Relaxed point defects in SrTiO3 (Pm-3m)

Each is one defect in a periodic cell, named by the atoms that it adds and removes. Nearby atoms may have rearranged, and its site needn't be the most stable one. Unless it was free, the lattice is the bulk crystal's, which may come from another functional.

One interstitial H atom (HO36Sr12Ti12, charge +1), loosely relaxed in r2SCAN:
61
Lattice="3.907 7.814 3.907 3.907 3.907 -7.814 -3.907 7.814 -3.907" pbc="T T T"
Ti 1.95 9.829 -9.753
O 1.659 11.758 -9.776
O 1.968 9.788 -7.816
Sr 3.933 11.724 -7.772
O 1.959 13.675 -7.818
Sr 3.936 15.651 -7.777
Sr 0.007 11.68 -7.678
O 2.233 3.94 -5.853
H 3.991 5.086 -5.861
Ti 1.819 5.876 -5.854
O 3.912 6.054 -5.876
O -1.809 7.817 -5.858
O 1.813 7.798 -5.877
Ti 5.837 9.792 -5.863
O 0.011 9.895 -5.859
O 2.092 11.717 -5.855
O 5.733 11.719 -5.869
Ti 1.959 13.708 -5.857
O 3.914 13.819 -5.888
O 1.801 15.638 -5.861
O 3.915 9.613 -5.841
Ti -1.959 9.745 -5.83
Ti 1.956 9.776 -5.84
O 0.001 13.541 -5.842
Ti 5.862 13.718 -5.843
O 3.912 17.386 -5.839
O 1.956 1.974 -3.905
Sr -0.006 3.903 -3.854
O 1.944 5.879 -3.911
Sr 0.01 7.827 -3.915
Sr 3.931 7.808 -3.886
O -1.907 9.781 -3.896
O 1.959 9.761 -3.906
O 5.895 9.778 -3.911
Sr 0.016 11.742 -3.927
Sr 3.904 11.727 -3.941
O 1.991 13.679 -3.911
O 5.827 13.665 -3.908
Sr 3.889 15.644 -3.911
O 1.813 3.928 -1.957
O -0.017 6.074 -1.97
O 3.937 9.985 -1.972
O 1.775 11.724 -1.966
Ti 1.906 13.644 -1.955
O 0.003 13.818 -2.003
O -1.794 3.915 -1.947
Ti 1.959 5.862 -1.949
O 2.153 7.835 -1.944
O 0.031 9.568 -1.93
Ti -1.781 9.812 -1.935
Ti 2.047 9.76 -1.937
Ti 5.916 9.806 -1.938
O -1.782 11.712 -1.948
O 3.896 13.481 -1.933
Sr -0.002 3.919 -0.013
O 1.92 5.857 -0.003
Sr 3.928 7.824 -0.001
O 1.991 9.784 -0.004
O 1.926 13.686 -0.011
O 3.919 9.634 1.98
Sr 3.892 7.761 3.791

One interstitial H atom (HO36Sr12Ti12, charge -1), relaxed in r2SCAN:
61
Lattice="3.907 7.814 3.907 3.907 3.907 -7.814 -3.907 7.814 -3.907" pbc="T T T"
Ti 1.826 13.65 -9.892
O 2.001 7.805 -9.624
O 2.025 9.91 -7.829
Sr 0.01 11.673 -7.813
O 2.048 13.533 -7.779
O 2.042 5.738 -7.75
H 4.54 5.815 -7.176
O 0.054 9.753 -6.075
O 1.957 7.81 -5.97
O 1.944 15.6 -5.956
Ti 1.929 9.753 -5.898
O 0 13.636 -5.909
Ti 1.938 13.651 -5.929
Ti 1.995 5.842 -5.829
O 5.818 7.768 -5.822
Ti -1.92 9.756 -5.826
O 3.919 9.757 -5.844
O 3.955 13.679 -5.788
O 3.914 17.517 -5.838
O 1.984 3.88 -5.748
O -1.937 7.788 -5.738
O 1.99 11.709 -5.716
O 3.801 5.874 -5.326
O -1.434 9.865 -4.017
O 1.746 5.964 -3.854
Sr -0.023 7.794 -3.909
Sr 3.889 7.852 -3.876
O 1.903 9.644 -3.91
O 5.866 9.808 -3.91
Sr 3.917 11.711 -3.906
Sr 0.051 11.782 -3.917
O 1.928 13.772 -3.895
Sr 3.889 15.59 -3.92
O 1.913 17.444 -3.923
O 1.933 3.905 -2.062
O -2.05 7.815 -2.125
Ti -1.975 5.837 -1.975
Ti 1.925 5.856 -1.988
Ti 1.892 9.752 -1.98
O 3.916 9.78 -1.976
O 1.948 11.696 -2.05
O 3.893 13.634 -1.989
Ti 1.977 13.658 -1.984
O 0.06 1.93 -1.862
O -0.016 5.912 -1.894
O 0.034 9.71 -1.863
Ti 5.831 9.742 -1.934
O -0.004 13.633 -1.939
O 2.019 7.806 -1.824
Sr -0.056 15.49 -0.061
Sr -0.034 3.987 -0.046
O 1.967 5.764 0.009
Sr 0.003 7.821 -0.016
Sr 3.908 7.807 -0.002
Sr -0.033 11.669 -0.035
Sr 3.909 11.695 -0.019
O 1.968 13.525 0.011
O 2.021 9.862 0.052
Ti 1.933 5.826 1.931
O 1.972 7.8 1.883
Ti 1.97 9.75 1.963

One interstitial Li atom (LiO36Sr12Ti12, charge +1), loosely relaxed in r2SCAN:
61
Lattice="3.907 7.814 3.907 3.907 3.907 -7.814 -3.907 7.814 -3.907" pbc="T T T"
O 1.956 7.83 -9.76
Ti 1.941 9.755 -9.771
Ti 1.941 13.665 -9.764
Sr 3.883 7.782 -7.824
O 1.89 9.815 -7.829
Sr -0.023 11.717 -7.836
O 1.971 13.634 -7.827
Sr 3.885 15.639 -7.821
O 3.895 9.736 -5.953
Ti 1.936 5.853 -5.867
O 3.892 5.863 -5.851
O 1.942 7.817 -5.887
Ti 5.82 9.737 -5.889
Ti -1.975 9.77 -5.868
Ti 1.947 9.791 -5.894
O 5.795 11.726 -5.889
O -0.003 13.625 -5.894
Ti 1.938 13.667 -5.863
Ti 5.819 13.686 -5.893
O 1.893 15.624 -5.904
O 3.873 17.566 -5.917
O -1.955 7.816 -5.794
O 0.004 9.781 -5.811
O 1.984 11.724 -5.826
O 3.881 13.723 -5.833
Sr -0.008 3.928 -3.907
O -1.934 5.901 -3.907
O 1.942 5.874 -3.906
Li -1.969 7.821 -3.909
Sr 0.363 7.831 -3.895
Sr 3.939 7.806 -3.916
O -2.003 9.727 -3.914
O 2.03 9.744 -3.907
O 5.75 9.784 -3.913
Sr -0.009 11.698 -3.908
Sr 3.838 11.719 -3.909
Sr 7.417 11.69 -3.928
O 1.906 13.715 -3.899
O 5.845 13.66 -3.914
Sr 3.894 15.622 -3.895
O 1.988 17.535 -3.897
O 1.922 3.891 -1.965
O -1.983 7.812 -2.026
O 0.001 9.738 -2.014
O 1.92 11.735 -1.962
Ti 1.93 13.675 -1.965
O 3.894 13.674 -1.966
Ti 1.961 5.836 -1.933
O -0.001 5.879 -1.924
O 1.992 7.809 -1.932
Ti 5.832 9.732 -1.93
Ti 1.959 9.786 -1.937
O 3.889 9.798 -1.868
O -1.949 11.707 -1.949
O 5.843 11.719 -1.935
O -0.031 13.701 -1.9
O 1.996 5.831 -0.006
Sr -0.01 7.814 -0.025
Sr 3.887 7.805 0.016
O 1.881 9.797 -0.001
O 3.879 9.75 1.915

One interstitial Al atom (AlO36Sr12Ti12, charge +3), loosely relaxed in r2SCAN:
61
Lattice="3.907 7.814 3.907 3.907 3.907 -7.814 -3.907 7.814 -3.907" pbc="T T T"
Ti 1.974 9.692 -9.702
Ti 1.962 13.735 -9.709
O 1.915 9.825 -7.852
Sr -0.008 11.728 -7.889
Sr -0.02 7.797 -7.766
Sr 3.876 7.752 -7.8
O 1.963 13.629 -7.843
Sr 3.895 15.662 -7.807
O 3.902 9.638 -5.962
Ti 1.937 5.85 -5.87
O 3.902 5.93 -5.874
O 1.891 7.824 -5.896
Ti -1.99 9.835 -5.947
Ti 1.946 9.81 -5.877
O 0.01 9.873 -5.857
O 5.674 11.725 -5.87
O 0.002 13.498 -5.883
Ti 1.949 13.664 -5.872
Ti 5.803 13.684 -5.904
O 3.871 13.843 -5.852
O 1.773 15.609 -5.895
O 3.857 17.463 -5.886
O 1.979 3.893 -5.846
O 2.094 11.733 -5.845
O -1.84 7.811 -5.683
Sr 7.223 11.695 -3.961
Sr 0.008 3.954 -3.935
O 1.972 5.827 -3.908
O -1.97 6.033 -3.914
Al -1.969 7.808 -3.917
Sr 0.56 7.829 -3.868
Sr 3.954 7.818 -3.935
O -1.979 9.581 -3.923
O 5.752 9.729 -3.92
O 2.03 9.794 -3.915
Sr -0.014 11.67 -3.934
Sr 3.833 11.699 -3.906
O 1.911 13.713 -3.897
O 5.81 13.699 -3.925
O 1.957 17.517 -3.89
O -2.1 7.803 -2.151
O -1.86 3.928 -2.021
O -0.003 5.966 -1.958
O 2.108 7.798 -1.964
O 0 9.633 -2.014
Ti 5.843 9.703 -1.958
O -1.857 11.692 -2.022
Ti 1.915 13.604 -2.034
O 3.883 13.594 -1.959
O 1.822 3.874 -1.903
Ti 1.999 5.84 -1.933
Ti 1.987 9.776 -1.908
O 3.873 9.889 -1.872
O 1.823 11.739 -1.908
O -0.035 13.799 -1.918
O 1.988 5.872 -0.018
Sr -0.001 7.808 -0.021
Sr 3.883 7.812 -0.002
O 1.876 9.749 -0.004
Ti 1.893 5.843 1.886
O 3.869 9.646 1.934

One interstitial F atom (FO36Sr12Ti12, charge +1), loosely relaxed in r2SCAN:
61
Lattice="3.907 7.814 3.907 3.907 3.907 -7.814 -3.907 7.814 -3.907" pbc="T T T"
O 0.032 9.834 -9.71
O 2.041 9.666 -7.791
Sr 0.038 11.668 -7.772
O 1.897 13.701 -7.823
F 3.981 5.302 -5.906
Ti 1.885 5.757 -5.858
O 2.956 7.387 -5.855
O 5.719 7.756 -5.912
O 0.001 9.722 -5.867
O 1.839 11.707 -5.917
O 3.909 13.544 -5.895
O 5.796 15.585 -5.897
O 1.588 7.859 -5.798
Ti -1.88 9.711 -5.848
Ti 2.013 9.865 -5.848
O 3.92 9.913 -5.809
Ti 2.019 13.68 -5.842
O 2.07 15.597 -5.799
O 1.96 1.967 -3.901
O 2.039 5.764 -3.926
O -1.985 5.885 -3.898
O -1.944 9.671 -3.885
O 5.924 9.673 -3.889
O 1.979 9.804 -3.903
Sr 0.043 11.707 -3.898
Sr 3.958 11.694 -3.905
O 2.008 13.575 -3.904
O 5.833 13.669 -3.883
Sr 3.942 15.611 -3.937
Sr -0.006 7.763 -3.844
Sr 4.041 7.827 -3.746
O 0.03 5.722 -2.023
Ti 2.023 5.831 -1.974
O 1.87 7.787 -2.008
O 5.767 11.67 -1.996
O 0.004 13.541 -1.98
O 1.911 15.578 -2.006
O 0.015 1.991 -1.942
O 2.066 3.879 -1.905
Ti -1.886 5.833 -1.931
O 3.925 5.937 -1.896
O -1.748 7.765 -1.866
Ti -1.799 9.729 -1.933
Ti 2.048 9.732 -1.947
O 3.93 9.653 -1.941
O 0.015 9.842 -1.928
Ti 5.948 9.752 -1.929
O 2.017 11.672 -1.883
Ti 1.974 13.614 -1.942
O 3.899 13.601 -1.894
Sr 0.122 3.9 -0.163
Sr 0.044 15.533 -0.065
O 1.932 5.869 0.004
Sr 0.097 7.777 0.013
Sr 3.948 7.775 0.037
O 1.985 9.677 0.006
Sr 0.082 11.694 0.02
Sr 3.936 11.658 0.022
Ti 1.965 5.798 1.954
O 2.076 7.778 2.009
Ti 2.017 9.718 1.965

One interstitial F atom (FO36Sr12Ti12, atomic moments summing to 0.9 μB), loosely relaxed in r2SCAN:
61
Lattice="3.907 7.814 3.907 3.907 3.907 -7.814 -3.907 7.814 -3.907" pbc="T T T"
Ti 1.932 13.704 -9.783
O 2.012 7.794 -9.669
O 0.012 9.8 -9.715
Sr 0.189 7.877 -7.857
O 1.942 5.824 -7.762
Sr 3.89 7.846 -7.772
O 1.977 9.796 -7.79
Sr 0.011 11.732 -7.817
Sr 3.867 11.741 -7.79
O 1.95 13.613 -7.765
Sr 3.898 15.648 -7.79
O 2.024 7.822 -5.852
Ti 1.955 9.788 -5.862
O 1.877 11.691 -5.901
O 5.851 11.726 -5.853
Ti 1.945 13.683 -5.866
O 1.985 15.631 -5.889
O 1.918 3.932 -5.771
O 3.916 5.823 -5.812
O 0 5.935 -5.753
Ti 1.925 5.871 -5.822
O -0.031 9.641 -5.812
O 3.905 9.812 -5.809
Ti 5.858 9.77 -5.813
Ti -1.953 9.873 -5.842
O 3.914 13.683 -5.835
Ti 5.85 13.686 -5.841
O 5.839 7.851 -5.667
F -1.972 7.883 -4.978
O 1.95 2.007 -3.853
Sr -0.019 3.932 -3.891
O 1.989 5.915 -3.851
Sr 3.911 7.831 -3.889
O 1.953 9.759 -3.869
Sr -0.009 11.745 -3.883
Sr 3.933 11.697 -3.886
O 1.991 13.248 -3.925
Sr 0.118 7.85 -3.818
O 5.861 9.855 -3.839
O -1.95 10.043 -3.823
Sr 7.675 11.732 -3.801
O 1.948 15.12 -3.184
O 2.001 3.902 -1.974
Ti -1.948 5.889 -1.992
O -1.897 7.831 -2.001
Ti 1.947 13.717 -1.95
O 0.042 1.883 -1.899
O 0.02 5.833 -1.922
Ti 1.951 5.92 -1.924
O 3.909 5.921 -1.886
O 1.897 7.816 -1.872
O 3.907 9.739 -1.919
Ti 5.841 9.742 -1.89
O 0.007 9.82 -1.902
Ti 1.933 9.85 -1.937
O 1.993 11.716 -1.899
O 0.011 13.691 -1.89
Sr 3.705 7.886 -0.028
O 1.963 9.808 0.049
O 1.952 5.793 0.053
O 1.947 13.509 0.061

One interstitial F atom (FO78Sr26Ti26, charge -1), relaxed in r2SCAN:
131
Lattice="11.7209 3.907 0 0 11.7209 -3.907 3.907 0 11.7209" pbc="T T T"
Ti 1.951 9.731 -2.02
Ti 9.773 9.758 -1.954
O 1.949 11.725 -1.96
O 5.911 11.718 -1.968
O 5.851 7.806 -1.915
O 7.826 9.722 -1.932
O 3.915 9.783 -1.942
Ti 5.875 9.759 -1.895
O 9.744 11.716 -1.936
O 7.815 13.68 -1.93
Ti 9.748 13.661 -1.927
O 11.706 13.681 -1.946
O 1.951 7.798 -1.811
O 5.872 1.978 0.001
O 1.955 2.236 0.046
Sr 3.896 3.888 -0.008
Sr 7.78 3.91 0.022
O 1.93 5.774 0.036
O 5.876 5.783 -0.014
O 9.739 5.859 0.016
Sr 3.884 7.817 -0.001
Sr 7.811 7.817 0.022
Sr 11.727 7.784 -0.02
O 1.935 9.812 0.022
O 5.863 9.816 -0.002
O 9.785 9.754 0.008
Sr 3.898 11.721 0.001
Sr 7.796 11.724 0.027
Sr 11.735 11.706 -0.011
O 9.776 13.678 0.014
Sr 11.487 3.905 0.101
O 5.839 7.8 1.81
Ti 1.949 1.932 1.888
O 3.903 5.854 1.945
O 1.955 7.818 1.928
Ti 1.942 9.746 1.905
O 3.898 9.795 1.948
O 7.816 9.759 1.947
Ti 9.779 9.766 1.946
O 9.771 11.721 1.933
O 3.913 1.94 1.969
Ti 5.867 1.984 2.017
O 5.868 3.905 1.992
O 9.736 3.914 1.992
Ti 1.956 5.822 1.956
Ti 5.846 5.899 1.967
O 7.807 5.881 1.974
Ti 9.744 5.877 1.983
O 11.708 5.854 1.958
O 9.772 7.818 1.968
Ti 5.857 9.791 2.011
O 11.718 9.773 1.989
O 5.873 11.723 2.007
Ti 9.773 13.687 1.956
O 11.714 13.659 1.987
O 1.949 3.924 2.124
Sr 3.759 11.727 3.826
Sr 7.946 11.728 3.837
O 1.933 1.918 3.931
O 5.86 1.912 3.909
Sr 3.913 3.91 3.92
Sr 7.797 3.931 3.935
Sr 11.733 3.907 3.89
O 5.842 5.928 3.882
O 9.771 5.876 3.923
Sr 3.908 7.833 3.918
Sr 7.798 7.84 3.936
Sr 11.722 7.807 3.904
O 5.856 9.516 3.873
O 9.75 9.779 3.917
O 13.686 9.852 3.938
Sr 11.741 11.72 3.902
O 9.745 13.66 3.91
O 13.69 13.652 3.931
O 5.849 11.722 4.93
O 5.84 3.932 5.75
Ti 13.662 5.861 5.815
O 5.87 7.821 5.844
O 13.693 7.827 5.847
Ti 5.859 9.981 5.838
O 3.898 1.935 5.856
Ti 5.854 2 5.92
O 7.818 1.972 5.854
O 9.798 3.917 5.87
O 13.61 3.916 5.897
O 7.813 5.838 5.857
O 3.902 5.874 5.887
Ti 5.857 5.948 5.864
Ti 9.757 5.87 5.88
O 11.707 5.923 5.89
O 9.695 7.836 5.863
O 11.721 9.745 5.856
Ti 9.784 9.774 5.876
Ti 13.687 9.763 5.856
O 3.931 9.878 5.903
O 7.781 9.897 5.895
O 9.833 11.723 5.883
O 13.694 11.744 5.919
Ti 9.771 13.674 5.876
O 11.716 13.688 5.853
Ti 13.66 13.679 5.853
F 5.859 11.73 7.094
O 5.857 2.205 7.79
Sr 3.92 3.909 7.817
Sr 7.786 3.915 7.828
Sr 11.704 3.911 7.811
O 5.869 5.886 7.818
O 9.75 5.876 7.818
O 13.691 5.88 7.833
Sr 3.925 7.828 7.805
Sr 7.792 7.83 7.814
Sr 11.718 7.816 7.821
O 5.857 9.504 7.849
O 9.785 9.752 7.821
O 13.653 9.759 7.829
Sr 11.745 11.723 7.833
O 13.649 13.691 7.837
Sr 8.044 11.718 7.918
Ti 5.852 1.751 9.747
O 5.856 3.911 9.739
O 9.722 3.89 9.73
O 3.935 1.84 9.818
O 7.782 1.839 9.807
O 13.615 3.912 9.781
Ti 5.853 5.787 9.774
O 7.811 5.868 9.788
Ti 9.747 5.864 9.789
O 11.714 5.872 9.754
Ti 13.652 5.857 9.757
O 13.729 7.798 9.783
O 15.621 9.785 9.759

One interstitial Co atom (CoO36Sr12Ti12, charge +1), loosely relaxed in r2SCAN:
61
Lattice="3.907 7.814 3.907 3.907 3.907 -7.814 -3.907 7.814 -3.907" pbc="T T T"
Ti 1.941 9.77 -9.761
Ti 1.954 13.696 -9.763
O 1.956 5.9 -7.826
Sr 0.013 7.826 -7.803
Sr 3.876 7.792 -7.827
O -1.844 9.757 -7.807
O 1.845 9.819 -7.835
Sr -0.021 11.751 -7.84
O 2.034 13.673 -7.841
Sr 3.883 15.663 -7.818
O 3.913 9.734 -6.037
O 3.88 17.576 -5.972
Ti 1.945 5.879 -5.866
O -1.935 7.834 -5.851
O 1.977 7.834 -5.889
Ti -1.96 9.807 -5.879
Ti 1.966 9.818 -5.896
Ti 5.819 9.76 -5.898
O 2.037 11.739 -5.856
O 5.763 11.745 -5.901
O 0.018 13.602 -5.943
Ti 1.945 13.689 -5.862
O 1.874 15.639 -5.887
O 1.923 3.919 -5.841
O 3.91 5.872 -5.821
O 0.029 9.814 -5.762
O 3.883 13.779 -5.794
Sr 0.017 3.963 -3.902
O -1.866 5.888 -3.907
O 1.94 5.856 -3.908
Co -1.949 7.808 -3.929
Sr 3.951 7.815 -3.916
Sr 0.482 7.874 -3.887
O -2.042 9.73 -3.925
O 2.123 9.793 -3.911
O 5.692 9.772 -3.922
Sr 0.014 11.731 -3.908
Sr 7.326 11.709 -3.93
Sr 3.849 11.758 -3.906
O 1.876 13.702 -3.905
O 0.028 9.749 -2.069
O -1.924 3.944 -1.964
O -1.966 7.825 -2.004
O -1.925 11.719 -1.981
O 1.93 11.753 -1.956
Ti 1.933 13.7 -1.964
O 3.906 13.7 -2.001
O 1.923 3.902 -1.944
O 0.023 5.906 -1.875
Ti 1.972 5.869 -1.926
O 2.053 7.824 -1.927
Ti 5.835 9.75 -1.929
Ti 1.979 9.825 -1.928
O -0.024 13.728 -1.851
O 3.904 9.832 -1.792
O 2.078 5.858 -0.012
Sr 0.009 7.839 -0.026
Sr 3.889 7.828 0.014
O 1.828 9.809 -0.003
Ti 1.92 9.808 1.915
O 3.881 9.756 1.858

One interstitial Co atom (CoO36Sr12Ti12, charge +2, atomic moments summing to 1 μB), loosely relaxed in r2SCAN:
61
Lattice="3.907 7.814 3.907 3.907 3.907 -7.814 -3.907 7.814 -3.907" pbc="T T T"
Ti 1.942 9.707 -9.732
Ti 1.949 13.711 -9.742
Sr -0.004 7.796 -7.791
Sr 3.866 7.772 -7.818
O 1.874 9.826 -7.842
Sr -0.03 11.727 -7.849
O 1.979 13.622 -7.841
Sr 3.872 15.64 -7.81
O 3.899 9.726 -5.993
O 3.899 5.834 -5.864
Ti 1.936 5.854 -5.867
O 1.98 7.815 -5.897
Ti 5.808 9.745 -5.91
Ti -1.975 9.817 -5.91
Ti 1.954 9.801 -5.889
O 5.759 11.721 -5.904
O 0.005 13.598 -5.901
Ti 1.937 13.667 -5.867
Ti 5.812 13.677 -5.901
O 1.875 15.615 -5.9
O 3.865 17.566 -5.928
O -1.967 7.813 -5.75
O 0.012 9.772 -5.807
O 2.003 11.724 -5.836
O 3.871 13.74 -5.834
Sr 0.007 3.938 -3.916
O 1.964 5.84 -3.906
O -1.933 5.899 -3.905
Co -1.969 7.808 -3.914
Sr 0.514 7.838 -3.901
Sr 3.948 7.804 -3.917
O -2.004 9.718 -3.923
O 5.712 9.748 -3.919
O 2.072 9.776 -3.91
Sr 0.004 11.696 -3.926
Sr 3.832 11.719 -3.912
Sr 7.269 11.686 -3.926
O 1.898 13.715 -3.894
O 5.819 13.683 -3.923
O 2.001 17.512 -3.893
O -1.969 7.804 -2.079
O 0.009 9.732 -2.034
O -1.95 11.695 -1.981
Ti 1.923 13.628 -1.993
O 3.886 13.69 -1.964
O 1.925 3.879 -1.948
Ti 1.969 5.847 -1.929
O 0.008 5.869 -1.916
O 2.026 7.802 -1.924
Ti 5.826 9.721 -1.939
Ti 1.972 9.779 -1.92
O 1.921 11.736 -1.94
O 5.802 11.71 -1.931
O -0.038 13.7 -1.887
O 3.885 9.798 -1.836
O 2.024 5.829 -0.012
Sr -0.007 7.81 -0.027
Sr 3.882 7.807 0.011
O 1.854 9.787 -0.003
O 3.868 9.747 1.902
O 1.95 11.738 1.934

One interstitial Co atom (CoO78Sr26Ti26, charge +3, atomic moments summing to 1.9 μB), relaxed in r2SCAN:
131
Lattice="11.7209 3.907 0 0 11.7209 -3.907 3.907 0 11.7209" pbc="T T T"
O 1.949 11.722 -2.102
O 1.956 7.832 -2.015
Ti 9.775 9.755 -1.953
O 9.761 11.713 -1.953
O 11.716 13.69 -1.998
O 0.008 5.865 -1.946
O 5.834 7.812 -1.942
Ti 1.958 9.691 -1.869
Ti 5.897 9.739 -1.933
O 7.828 9.727 -1.935
O 3.908 9.789 -1.948
O 5.924 11.715 -1.916
Ti 9.747 13.645 -1.914
O 7.814 13.674 -1.864
O 1.929 1.802 -0.001
Sr 3.943 3.919 0.006
Sr 7.73 3.917 0.006
Sr 11.142 3.897 -0.001
O 1.963 5.897 -0.016
O 5.858 5.861 0.01
O 9.708 5.885 -0.001
Sr 3.936 7.794 0.022
Sr 7.819 7.8 0.012
Sr 11.68 7.814 0.005
O 5.879 9.747 0.01
O 1.927 9.822 -0.02
O 9.768 9.76 0.004
Sr 3.939 11.721 -0.001
Sr 7.821 11.708 0.004
Sr 11.691 11.7 0.023
O 9.811 13.657 0.009
O 3.915 1.935 1.906
O 1.958 3.893 1.881
Ti 1.949 5.906 1.937
O 1.956 7.823 1.923
O 3.905 9.773 1.921
Ti 5.858 9.769 1.926
Ti 9.762 9.769 1.946
O 11.726 9.758 1.942
O 5.86 11.718 1.94
O 7.809 13.674 1.927
Ti 1.956 2.044 2.033
Ti 5.889 1.985 1.983
O 5.868 3.913 1.972
O 9.708 3.911 1.984
O 11.72 5.85 1.954
O 3.904 5.853 1.955
Ti 5.854 5.878 1.972
O 7.799 5.891 1.979
Ti 9.739 5.888 1.992
O 5.841 7.823 1.99
O 9.768 7.816 1.96
Ti 1.952 9.789 1.983
O 7.808 9.762 1.98
O 9.768 11.717 1.966
Ti 9.768 13.674 1.954
O 11.727 13.675 1.981
O 1.983 1.903 3.885
O 5.815 1.969 3.919
Sr 3.928 3.932 3.922
Sr 7.826 3.916 3.914
Sr 11.682 3.912 3.913
O 1.963 5.851 3.882
O 5.852 5.869 3.932
O 9.755 5.873 3.912
Sr 3.886 7.787 3.892
Sr 7.83 7.797 3.9
Sr 11.705 7.83 3.915
O 5.833 9.818 3.929
O 9.782 9.755 3.902
Sr 3.876 11.72 3.908
Sr 7.853 11.715 3.902
Sr 11.71 11.711 3.901
O 9.725 13.692 3.898
O 13.722 13.659 3.895
Ti 5.863 1.931 5.831
O 9.769 3.91 5.848
O 11.728 5.865 5.834
O 13.696 7.804 5.824
Ti 5.857 9.676 5.781
Ti 9.795 9.738 5.823
O 11.738 9.737 5.836
Ti 13.68 9.75 5.843
O 9.829 11.717 5.831
O 13.668 11.715 5.842
Ti 13.646 13.643 5.831
Ti 9.788 13.703 5.821
O 11.723 13.674 5.771
O 3.91 1.946 5.893
O 5.859 3.897 5.891
O 13.677 3.909 5.874
Ti 5.865 5.814 5.877
O 3.911 5.867 5.859
O 7.81 5.868 5.872
Ti 9.773 5.857 5.868
Ti 13.678 5.858 5.888
O 5.858 7.827 5.934
O 9.769 7.811 5.855
O 3.902 9.785 5.908
O 7.818 9.778 5.86
O 5.867 11.719 6.01
O 5.888 1.898 7.834
Sr 3.878 3.927 7.792
Sr 7.845 3.927 7.791
Sr 11.715 3.919 7.811
O 5.852 5.823 7.83
O 9.768 5.866 7.811
O 13.657 5.879 7.805
Sr 3.871 7.8 7.808
Sr 7.855 7.813 7.809
Sr 11.716 7.827 7.803
O 9.828 9.743 7.816
O 13.678 9.766 7.805
O 5.887 9.917 7.815
Co 5.861 11.72 7.814
Sr 8.394 11.73 7.816
Sr 11.806 11.71 7.808
O 9.871 13.694 7.816
O 13.573 13.654 7.812
Ti 5.857 2.03 9.684
O 13.614 3.912 9.73
O 11.708 5.9 9.75
Ti 13.639 5.888 9.747
O 3.908 1.931 9.762
O 7.82 1.939 9.813
O 5.859 3.888 9.829
O 9.776 3.914 9.768
Ti 5.861 5.86 9.768
O 7.808 5.855 9.76
Ti 9.761 5.872 9.767
O 13.703 7.814 9.756

One interstitial Co atom (CoO78Sr26Ti26, charge +4, atomic moments summing to 2.9 μB), relaxed in r2SCAN:
131
Lattice="11.7209 3.907 0 0 11.7209 -3.907 3.907 0 11.7209" pbc="T T T"
O 1.947 11.723 -2.143
O 0.009 5.87 -1.951
O 1.959 7.833 -2.025
O 3.894 9.804 -1.964
Ti 9.774 9.755 -1.954
O 9.765 11.716 -1.953
O 11.728 13.695 -2.002
O 5.821 7.815 -1.942
Ti 5.903 9.739 -1.939
O 7.827 9.724 -1.931
O 5.926 11.716 -1.916
Ti 9.743 13.647 -1.912
O 7.814 13.677 -1.867
Ti 1.956 9.668 -1.844
O 1.937 1.761 -0.001
Sr 3.959 3.934 0.009
Sr 7.723 3.921 0.007
Sr 11.138 3.902 0
O 1.957 5.904 -0.018
O 5.864 5.864 0.011
O 9.7 5.881 -0.004
Sr 3.948 7.786 0.032
Sr 7.819 7.8 0.012
Sr 11.664 7.826 0.01
O 5.864 9.745 0.007
O 1.931 9.83 -0.019
O 9.773 9.76 0.002
Sr 3.95 11.719 0.008
Sr 7.825 11.703 0.001
Sr 11.675 11.693 0.037
O 9.814 13.655 0.007
O 3.901 1.925 1.904
O 1.959 3.895 1.872
O 11.731 5.84 1.938
Ti 1.944 5.922 1.938
O 1.954 7.826 1.919
O 3.905 9.773 1.93
Ti 5.858 9.766 1.912
Ti 9.758 9.769 1.945
O 5.861 11.719 1.937
Ti 5.894 1.984 1.976
O 5.858 3.911 1.974
O 9.707 3.91 1.983
O 3.902 5.855 1.95
Ti 5.855 5.878 1.974
O 7.8 5.888 1.985
Ti 9.737 5.888 1.99
O 5.841 7.825 1.996
O 9.775 7.814 1.961
Ti 1.951 9.794 1.999
O 7.806 9.76 1.971
O 11.724 9.758 1.951
O 9.767 11.719 1.97
Ti 9.768 13.675 1.954
O 11.728 13.675 1.982
Ti 1.955 2.071 2.058
O 1.977 1.897 3.886
O 5.812 1.969 3.915
Sr 3.94 3.945 3.93
Sr 7.826 3.919 3.912
Sr 11.668 3.915 3.929
O 1.967 5.848 3.88
O 5.847 5.874 3.934
O 9.771 5.876 3.909
Sr 3.874 7.777 3.884
Sr 7.84 7.788 3.891
Sr 11.695 7.84 3.923
O 5.838 9.824 3.928
O 9.765 9.753 3.905
Sr 3.865 11.724 3.899
Sr 7.867 11.713 3.885
Sr 11.71 11.711 3.903
O 9.721 13.696 3.9
O 13.725 13.66 3.899
Ti 5.864 1.928 5.815
O 7.808 1.954 5.833
O 9.77 3.911 5.845
O 11.731 5.869 5.843
O 13.695 7.803 5.818
Ti 5.858 9.651 5.756
Ti 9.798 9.741 5.824
O 11.736 9.741 5.829
Ti 13.68 9.751 5.84
O 9.828 11.72 5.831
O 13.678 11.718 5.842
Ti 13.641 13.644 5.838
Ti 9.791 13.702 5.819
O 11.722 13.674 5.775
O 3.91 1.948 5.884
O 5.86 3.895 5.895
O 13.676 3.909 5.877
Ti 5.87 5.799 5.877
O 3.913 5.867 5.864
O 7.812 5.871 5.864
Ti 9.777 5.859 5.87
Ti 13.678 5.863 5.902
O 5.856 7.827 5.942
O 9.762 7.815 5.854
O 3.914 9.797 5.911
O 7.806 9.789 5.877
O 5.869 11.72 6.051
O 5.884 1.891 7.833
Sr 3.865 3.936 7.783
Sr 7.859 3.936 7.777
Sr 11.712 3.927 7.814
O 5.858 5.817 7.833
O 9.762 5.868 7.812
O 13.672 5.883 7.808
Sr 3.856 7.787 7.806
Sr 7.871 7.802 7.804
Sr 11.716 7.828 7.802
O 9.836 9.746 7.818
O 13.672 9.765 7.804
O 5.879 9.961 7.815
Co 5.86 11.721 7.814
Sr 8.401 11.726 7.814
Sr 11.809 11.708 7.807
O 9.868 13.694 7.816
O 13.575 13.656 7.812
Ti 5.857 2.054 9.658
O 13.61 3.913 9.731
O 11.709 5.904 9.745
O 3.921 1.917 9.778
O 7.808 1.934 9.817
O 5.855 3.889 9.839
O 9.77 3.913 9.767
Ti 5.861 5.861 9.768
O 7.805 5.852 9.766
Ti 9.761 5.873 9.769
Ti 13.633 5.889 9.753
O 13.715 7.813 9.756
